Relaxed structures: amorphous Zn63Ge20Sn17 oxide

A learned potential made each cell by melting and quenching, and DFT then relaxed it at 0 K.

A cell of the glass, with its volume free (Ge8O56Sn7Zn26), relaxed in r2SCAN+rVV10:
97
Lattice="10.6794 0 0 0 10.6794 0 0 0 10.6794" pbc="T T T"
O 0.271 2.928 0.001
O 8.067 3.627 0.317
Ge 0.139 9.113 0.317
O 2.936 0.859 0.442
Zn 7.469 9.042 0.425
O 0.077 0.152 0.586
O 1.75 8.486 0.676
O 5.451 5.473 0.855
Ge 9.705 3.693 0.973
O 7.541 0.647 1.098
O 5.506 2.35 1.119
Zn 1.235 1.583 1.247
Zn 1.851 4.76 1.22
O 9.362 8.669 1.154
Zn 9.273 0.247 1.844
O 10.568 4.967 1.792
Zn 3.903 1.677 1.898
O 2.392 3.058 2.027
Sn 7.191 2.432 2.13
O 2.92 6.026 2.22
O 4.268 8.507 2.18
O 7.148 8.472 2.222
O 9.212 2.508 2.28
Sn 2.362 7.902 2.493
Zn 4.744 5.373 2.691
Zn 9.116 8.162 2.999
O 6.714 4.192 3.109
Ge 5.71 8.268 3.116
O 0.592 1.379 3.28
O 0.611 7.516 3.367
O 2.116 9.7 3.408
Zn 10.587 5.688 3.639
O 9.211 10.053 3.624
O 3.98 1.274 3.786
Zn 2.214 2.333 3.85
O 6.974 1.679 4.001
O 8.857 6.643 4.021
O 5.734 6.698 3.977
Zn 9.763 2.472 4.14
O 4.149 4.21 4.195
O 5.687 9.564 4.336
Sn 7.604 5.283 4.508
Sn 0.392 10.468 4.534
Zn 7.453 10.553 4.529
Zn 5.309 2.572 4.596
Sn 3.669 10.129 4.724
O 9.487 4.234 4.863
O 1.484 5.528 5.046
Ge 2.957 4.625 5.414
Zn 1.502 7.443 5.405
O 9.735 1.131 5.521
O 3.416 8.152 5.483
O 1.998 0.357 5.583
O 2.041 3.1 5.661
O 0.234 8.888 5.752
Zn 5.141 6.936 5.939
O 6.693 5.49 6.216
Zn 0.181 4.005 6.283
O 4.919 2.677 6.516
O 4.346 0.034 6.562
O 7.384 10.569 6.631
Zn 2.994 1.612 6.694
O 3.83 5.385 6.772
Zn 5.601 4.291 7.237
Sn 8.929 1.164 7.339
O 5.688 8.265 7.344
Zn 5.769 1.14 7.36
O 0.507 6.846 7.413
Zn 3.818 9.039 7.436
O 8.656 8.185 7.535
O 9.735 2.981 7.706
Sn 0.195 8.895 7.73
Ge 7.177 9.103 7.745
O 1.282 4.311 7.948
O 10.247 0.049 8.247
O 2.189 1.493 8.44
O 7.394 2.009 8.403
O 2.177 8.89 8.36
Zn 3.141 4.975 8.671
Ge 0.481 5.69 8.737
Zn 0.621 2.514 8.819
Zn 8.207 3.801 8.97
O 6.276 4.761 9.037
O 4.971 0.936 9.181
Zn 8.722 7.092 9.16
O 9.515 5.352 9.279
O 4.198 6.678 9.27
O 7.265 9.888 9.331
Ge 3.444 1.633 9.647
O 10.427 8.179 9.562
O 3.656 3.422 9.734
Zn 2.591 7.659 9.795
O 1.692 5.846 10.032
Ge 5.738 6.257 9.992
O 7.058 7.359 10.045
Zn 6.721 0.976 10.055
Zn 5.352 3.763 10.591

A cell of the glass, with its volume free (Ge9O59Sn7Zn27), relaxed in r2SCAN+rVV10:
102
Lattice="10.8108 0 0 0 10.8108 0 0 0 10.8108" pbc="T T T"
Zn 4.97 8.091 0.126
Zn 7.856 10.127 0.242
O 6.523 3.901 0.304
O 3.033 8.309 0.423
O 8.562 5.973 0.586
O 6.913 8.502 0.599
O 9.742 10.255 0.587
O 0.076 7.646 0.719
Zn 2.55 4.245 0.764
Zn 5.21 0.307 1.018
O 6.998 0.93 0.984
Ge 2.343 9.802 0.976
O 3.257 0.527 1.061
Zn 5.466 5.361 1.101
O 9.19 2.731 1.184
Zn 1.963 6.858 1.25
Ge 0.112 2.572 1.33
Zn 8.086 4.399 1.554
Ge 9.504 7.058 1.57
O 0.969 3.996 1.945
O 3.829 4.977 2.113
O 5.055 9.378 2.064
O 0.616 1.191 2.227
O 6.042 6.687 2.441
Ge 6.633 8.368 2.379
O 1.522 9.596 2.462
O 8.511 8.151 2.642
Zn 10.368 10.264 2.574
Zn 7.716 1.766 2.785
O 9.783 6.02 2.99
O 1.694 6.51 3.034
O 3.586 2.489 3.201
O 7.407 3.751 3.192
Zn 2.086 1.182 3.443
O 8.839 0.226 3.454
Ge 3.635 4.184 3.675
Sn 0.628 5.014 3.784
Zn 6.443 5.5 3.883
Zn 1.629 8.193 3.925
Zn 4.493 9.296 3.973
O 6.515 8.963 4.131
O 10.63 8.834 4.204
O 6.548 1.161 4.294
O 10.283 3.482 4.288
O 3.488 0.084 4.413
Zn 4.796 1.649 4.468
Sn 9.265 7.36 4.647
Zn 8.535 4.168 4.741
O 5.037 4.488 4.722
O 2.29 4.42 4.792
O 3.31 8.035 4.837
Sn 7.676 10.454 4.973
O 7.868 6.014 5.06
O 0.995 0.973 5.284
O 0.01 6.239 5.394
Zn 10.456 2.314 5.823
Zn 10.698 10.023 5.776
O 8.723 8.818 6.007
O 3.581 2.168 6.081
Sn 2.645 0.311 6.265
O 9.238 0.569 6.3
O 8.672 3.276 6.476
Zn 4.893 4.95 6.559
O 1.575 9.469 6.68
Sn 3.175 8.079 6.807
O 6.825 10.784 6.833
O 4.132 9.935 7.006
Zn 0.581 5.692 7.085
O 4.673 6.773 7.102
Ge 2.525 3.082 7.168
O 0.817 3.558 7.17
Ge 8.399 0.46 7.898
Ge 7.742 3.411 7.905
O 6.192 4.202 7.925
O 3.499 4.324 7.868
O 1.976 6.936 7.925
Zn 8.695 8.346 7.948
O 2.28 1.493 8.102
O 7.807 6.757 8.286
Sn 5.604 10.283 8.353
Zn 5.983 6.897 8.545
O 7.365 1.765 8.595
O 9.953 0.692 8.846
O 10.557 5.543 8.797
O 10.39 8.688 8.933
O 7.708 9.956 8.992
Zn 10.808 3.617 9.117
Zn 3.233 5.924 9.086
O 5.102 8.569 9.085
O 8.773 3.715 9.323
Zn 8.747 5.721 9.509
Zn 5.211 3.949 9.637
Zn 0.623 7.075 9.612
O 4.704 0.613 9.697
Ge 10.557 10.174 9.852
Sn 2.785 1.422 10.049
O 4.934 6.056 10.106
O 1.497 10.448 10.261
O 3.643 3.142 10.439
O 0.895 2.495 10.483
O 1.944 5.751 10.503
Zn 7.683 2.367 10.624

A cell of the glass, with its volume free (Ge8O56Sn7Zn26), relaxed in r2SCAN+rVV10:
97
Lattice="10.5385 0 0 0 10.5385 0 0 0 10.5385" pbc="T T T"
O 0.767 3.492 0.101
Zn 6.17 5.234 0.09
Zn 9.498 4.433 0.152
Zn 3.786 7.277 0.228
O 10.338 8.278 0.238
Zn 5.955 9.617 0.285
O 1.848 6.245 0.356
O 8.98 2.581 0.522
Sn 1.17 9.714 0.715
Ge 0.08 1.947 0.882
O 7.992 5.435 0.994
Zn 8.81 7.231 1.064
Zn 3.626 1.923 1.18
O 5.135 6.417 1.432
O 2.619 0.343 1.455
O 7.355 8.576 1.499
O 3.166 3.807 1.643
O 10.169 0.234 1.676
O 4.727 9.11 1.724
Zn 1.236 6.62 2.105
O 6.27 3.544 2.194
Zn 8.402 10.073 2.188
O 1.901 8.5 2.26
Zn 4.718 4.749 2.362
O 4.72 1.199 2.602
O 0.501 2.485 2.552
Zn 7.753 4.739 2.726
O 9.946 6.945 2.75
Sn 5.852 7.804 2.808
O 7.66 1.118 2.903
Ge 6.214 1.999 3.063
Sn 3.439 9.968 3.123
Zn 2.012 3.444 3.29
O 1.446 5.31 3.566
Zn 10.412 1.074 3.748
O 6.716 6.235 3.709
Zn 0.667 8.832 3.784
O 9.414 9.551 3.892
O 4.147 7.971 4.022
O 4.178 5.027 4.115
O 1.633 10.515 4.062
O 8.718 4.716 4.385
O 6.703 8.945 4.428
Sn 10.331 6.025 4.504
Zn 2.935 6.451 4.569
O 5.98 2.5 4.781
O 2.811 2.587 4.888
O 1.194 7.457 5.095
Ge 8.329 8.886 5.077
O 4.113 10.406 5.096
O 9.698 1.731 5.4
Sn 4.385 3.66 5.531
O 8.841 7.189 5.519
Sn 7.185 5.918 5.609
Zn 2.375 0.843 5.674
Zn 9.152 3.417 5.818
Zn 4.907 8.678 5.802
Zn 5.49 0.981 5.911
O 0.142 4.885 6.242
O 2.978 4.911 6.405
O 5.64 4.964 6.45
O 8.813 9.697 6.555
O 6.394 7.532 6.75
Zn 1.493 8.498 6.76
Zn 10.201 0.835 6.997
O 8.231 4.761 7.005
Ge 1.522 4.19 7.107
O 3.457 7.888 7.063
O 6.117 10.231 7.13
O 1.367 10.418 7.069
O 4.894 2.439 7.214
O 1.217 2.533 7.426
Zn 9.603 5.983 7.765
Ge 7.692 10.214 7.849
Zn 3.623 6.125 7.873
Zn 6.586 4.322 8.013
O 0.388 7.479 7.955
O 8.577 1.098 8.326
Ge 6.496 7.632 8.529
Zn 3.62 9.185 8.511
O 3.75 0.49 8.552
Zn 1.973 1.213 8.646
O 1.743 5.126 8.584
Ge 4.904 1.85 8.941
O 6.961 6.06 9.036
O 7.699 8.861 9.006
O 6.192 3.227 9.473
O 5.131 8.265 9.487
O 4.175 5.495 9.642
O 9.884 5.982 9.681
Ge 0.731 7.183 9.672
O 3.504 2.594 9.844
O 6.064 0.763 9.912
Zn 7.652 1.924 9.943
O 2.239 8.51 9.851
O 0.764 0.837 10.089
Sn 2.549 4.371 10.308

A cell of the glass, with its volume free (Ge8O56Sn7Zn26), relaxed in r2SCAN+rVV10:
97
Lattice="10.59 0 0 0 10.59 0 0 0 10.59" pbc="T T T"
O 4.294 5.565 0.228
O 1.828 10.136 0.313
O 1.316 7.372 0.409
O 3.296 3.172 0.63
O 4.225 0.718 0.779
O 9.205 6.442 0.84
Zn 1.86 4.352 0.89
O 9.832 9.567 0.984
Ge 7.547 6.833 1.058
Zn 3.544 9.512 1.138
O 1.008 1.998 1.18
O 7.286 0.607 1.336
O 5.934 3.341 1.361
Ge 5.136 4.896 1.617
O 9.243 3.033 1.745
O 7.19 8.47 1.713
Zn 0.643 0.105 1.805
Ge 8.307 9.876 1.822
Zn 0.244 6.615 2
Zn 4.287 2.315 2.054
Zn 7.501 2.443 2.133
O 6.406 6.045 2.191
O 1.151 4.907 2.581
O 3.898 8.32 2.584
Sn 0.205 2.929 3
O 4.156 4.653 3.047
Zn 5.686 7.924 3.182
O 1.243 7.802 3.299
O 8.715 9.908 3.513
O 0.479 0.818 3.576
O 4.036 1.293 3.618
O 9.289 6.493 3.555
O 6.805 1.843 3.905
Ge 2.803 8.178 3.991
O 1.899 2.949 4.079
O 5.763 9.711 4.23
Ge 5.49 0.817 4.437
Sn 2.629 4.772 4.366
Zn 2.288 1.037 4.464
O 9.666 3.348 4.593
Ge 8.035 6.088 4.685
O 6.776 7.314 4.69
O 7.122 4.587 4.798
Zn 0.176 7.081 4.783
Zn 7.514 9.097 4.774
O 3.527 6.797 4.917
Zn 9.9 10.534 4.914
O 2.574 9.62 4.975
Zn 7.943 2.77 5.128
O 1.218 5.593 5.511
Zn 5.513 4.821 5.705
O 3.923 3.799 5.785
Zn 10.211 4.583 5.937
O 10.434 8.657 5.854
O 5.31 0.995 6.216
O 8.958 6.214 6.239
O 8.125 9.928 6.381
O 2.373 1.406 6.481
Zn 1.379 9.674 6.531
O 10.51 0.694 6.633
O 7.991 2.169 6.914
Zn 3.87 6.922 6.941
Zn 6.225 9.899 7.071
Sn 4.081 2.265 7.21
O 4.489 8.813 7.247
Sn 9.125 8.187 7.339
Ge 0.921 1.923 7.404
O 0.33 3.561 7.378
O 5.306 5.627 7.433
O 7.2 7.947 7.745
Zn 8.83 0.607 7.936
Zn 6.934 6.14 8.246
O 1.881 9.099 8.314
Zn 1.544 4.728 8.379
O 2.857 6.114 8.447
O 5.512 3.009 8.562
Sn 7.485 3.055 8.56
O 2.912 3.191 8.569
Ge 3.588 9.501 8.573
O 3.722 0.666 8.719
O 10.285 7.172 8.678
O 9.607 9.623 8.742
O 8.169 4.839 8.869
Zn 4.32 4.672 8.999
O 6.505 10.403 8.97
O 0.886 1.444 9.104
Zn 6.339 8.6 9.481
O 8.599 1.845 9.597
Zn 9.746 5.634 9.714
Sn 0.437 8.794 9.879
O 4.184 8.62 10.011
O 0.54 4.361 10.083
O 6.688 6.878 10.149
Zn 3.016 6.938 10.221
Sn 2.55 1.566 10.27
Zn 5.94 0.683 10.514
Zn 10.112 2.625 10.517

A cell of the glass, with its volume free (Ge9O58Sn7Zn26), relaxed in r2SCAN+rVV10:
100
Lattice="10.7619 0 0 0 10.7619 0 0 0 10.7619" pbc="T T T"
O 7.076 2.463 0.097
Zn 0.802 0.422 0.183
O 10.704 6.824 0.347
Ge 1.538 6.158 0.514
O 4.143 2.097 0.567
O 10.226 9.896 0.624
O 2.637 10.231 0.567
Zn 5.269 6.366 0.668
Ge 4.155 0.379 0.776
O 8.236 7.883 0.822
Zn 5.62 3.468 0.981
Zn 8.174 5.942 0.992
Sn 3.06 8.383 1.392
O 2.025 3.764 1.642
O 6.469 5.151 1.61
Zn 10.124 8.209 1.606
O 7.396 0.003 1.703
O 0.101 1.544 1.714
O 4.99 7.993 1.74
Zn 6.874 8.886 1.73
Zn 9.286 0.452 2.14
O 2.17 6.609 2.115
O 4.631 0.062 2.458
O 9.293 5.528 2.539
Ge 1.093 2.654 2.611
Zn 6.418 1.183 2.968
O 5.299 2.975 3.066
O 2.289 9.005 3.112
O 2.508 1.664 3.227
O 8.22 2.152 3.432
Zn 9.09 3.842 3.457
Zn 6.138 4.833 3.468
O 10.442 8.042 3.498
O 7.305 8.054 3.508
O 0.228 3.397 3.934
Zn 1.452 7.147 3.945
Ge 3.85 2.639 4.034
Zn 5.375 7.904 3.956
Sn 3.219 10.499 4.05
Sn 8.891 6.717 4.084
O 9.451 10.746 4.104
O 4.928 6.104 4.236
O 7.71 5.053 4.609
O 6.882 0.346 4.735
O 3.022 3.925 4.822
Zn 7.934 9.429 4.795
Zn 0.002 9.537 4.826
O 4.206 1.263 5.041
O 4.564 9.307 4.953
Ge 8.446 1.276 5.065
Zn 1.11 4.552 5.325
O 10.412 5.965 5.281
O 1.689 10.432 5.347
O 2.223 6.309 5.462
O 8.584 7.874 5.744
Sn 4.008 5.456 5.844
O 8.505 2.816 6.038
Zn 5.389 10.733 5.958
O 5.401 3.854 6.103
Sn 7.316 4.511 6.532
O 8.717 0.206 6.551
O 0.304 8.813 6.655
O 1.063 3.039 7.001
O 6.418 6.277 6.968
Sn 9.975 7.08 6.982
Ge 1.695 9.969 7.119
Zn 10.01 3.431 7.255
O 9.04 5.13 7.447
O 2.996 0.585 7.495
Zn 5.003 2.53 7.566
O 5.681 0.765 7.664
Zn 7.274 10.402 7.727
O 3.738 5.788 7.763
O 6.044 8.915 7.847
O 0.656 0.399 8.034
O 2.834 8.897 7.966
Ge 1.924 1.895 8.09
Zn 9.583 0.71 8.268
O 0.553 6.492 8.272
Zn 2.391 7.052 8.319
Ge 6.828 7.404 8.257
O 6.635 3.777 8.451
O 8.593 7.706 8.512
Zn 4.411 10.051 8.5
O 3.38 2.993 8.55
O 9.259 2.526 8.861
Zn 5.097 5.131 8.913
O 8.272 10.544 9.376
Zn 10.26 5.518 9.515
Ge 7.948 3.373 9.637
O 6.127 6.659 9.687
O 1.529 1.897 9.897
O 1.432 4.844 10.117
Zn 8.983 8.897 10.09
O 8.729 4.769 10.328
O 5.218 10.425 10.346
Sn 2.779 3.395 10.517
O 2.727 7.299 10.474
Zn 7.021 0.523 10.606
O 4.352 4.684 10.705

A cell of the glass, with its volume free (Ge8O56Sn7Zn26), relaxed in r2SCAN+rVV10:
97
Lattice="10.6299 0 0 0 10.6299 0 0 0 10.6299" pbc="T T T"
Zn 9.938 2.247 0.109
Zn 8.613 7.575 0.35
O 6.411 3.831 0.413
Zn 8.302 10.624 0.47
O 6.733 7.551 0.907
Zn 4.573 4.092 1.017
O 0.574 8.506 0.955
O 2.685 3.169 1.11
Zn 7.97 4.839 1.065
O 4.165 5.919 1.078
Zn 1.153 10.339 1.06
O 10.126 0.635 1.199
O 9.555 3.643 1.536
O 3.691 8.499 1.521
Zn 1.185 4.628 1.646
O 2.514 0.346 2.111
O 9.25 7.101 2.241
O 7.887 10.107 2.291
O 4.916 0.811 2.478
Zn 3.323 6.767 2.542
Ge 0.269 7.646 2.479
Ge 3.887 9.907 2.601
Zn 3.334 2.086 2.694
Zn 6.962 7.943 2.731
O 7.315 5.146 2.842
O 1.415 6.367 2.787
O 4.511 3.686 2.967
Zn 9.707 10.404 3.005
O 0.869 3.321 3.286
O 5.531 9.184 3.335
Sn 9.445 2.925 3.385
Sn 6.553 0.376 3.525
O 7.404 2.311 3.477
O 0.243 8.992 3.636
Sn 6.181 3.936 3.87
Zn 8.697 6.08 3.937
O 9.917 1.196 4.297
O 4.067 6.51 4.344
O 3.278 9.656 4.341
O 7.322 7.395 4.535
O 2.988 2.211 4.749
O 9.177 4.282 4.823
Ge 1.598 3.201 4.894
Zn 4.762 8.391 4.9
Zn 1.463 9.065 5.129
O 7.557 10.166 5.114
O 1.682 4.959 5.261
O 9.984 6.827 5.307
O 5.543 1.169 5.351
Zn 3.479 0.557 5.639
O 6.319 4.582 5.739
Ge 2.982 6.121 5.681
Zn 8.654 8.234 5.779
Zn 6.404 6.53 6.067
O 1.316 0.122 6.152
O 0.456 2.911 6.234
O 2.258 7.648 6.182
Sn 10.153 1.035 6.349
Ge 6.911 0.623 6.35
Sn 10.367 5.186 6.351
O 8.245 1.778 6.565
O 5.202 7.997 6.672
Zn 7.643 3.603 6.806
O 9.383 9.695 6.854
O 3.725 5.445 7.085
O 7.768 7.377 7.371
O 3.59 10.266 7.457
Zn 3.521 8.144 7.647
O 8.946 4.656 7.704
O 6.428 0.028 7.91
O 0.805 5.67 7.923
Zn 1.721 0.013 8.137
Zn 6.516 8.601 8.098
Zn 5.044 4.62 8.224
O 6.327 3.151 8.258
O 10.403 0.755 8.441
Ge 9.878 9.654 8.567
Zn 7.744 5.96 8.686
Zn 2.503 5.485 8.833
O 0.833 8.947 8.847
Sn 4.645 0.219 9.037
O 5.841 6.17 9.123
O 3.479 3.793 9.231
O 3.217 7.335 9.357
Zn 10.438 4.934 9.454
O 2.704 0.977 9.628
O 5.323 9.088 9.618
O 0.69 3.05 9.713
O 8.673 9.192 9.774
Ge 6.651 2.552 9.886
O 8.146 1.693 10.136
Ge 2.379 2.707 10.051
Zn 1.426 7.535 10.151
O 5.339 1.469 10.331
O 8.849 5.786 10.254
O 1.245 5.644 10.621
Sn 4.947 7.335 10.584
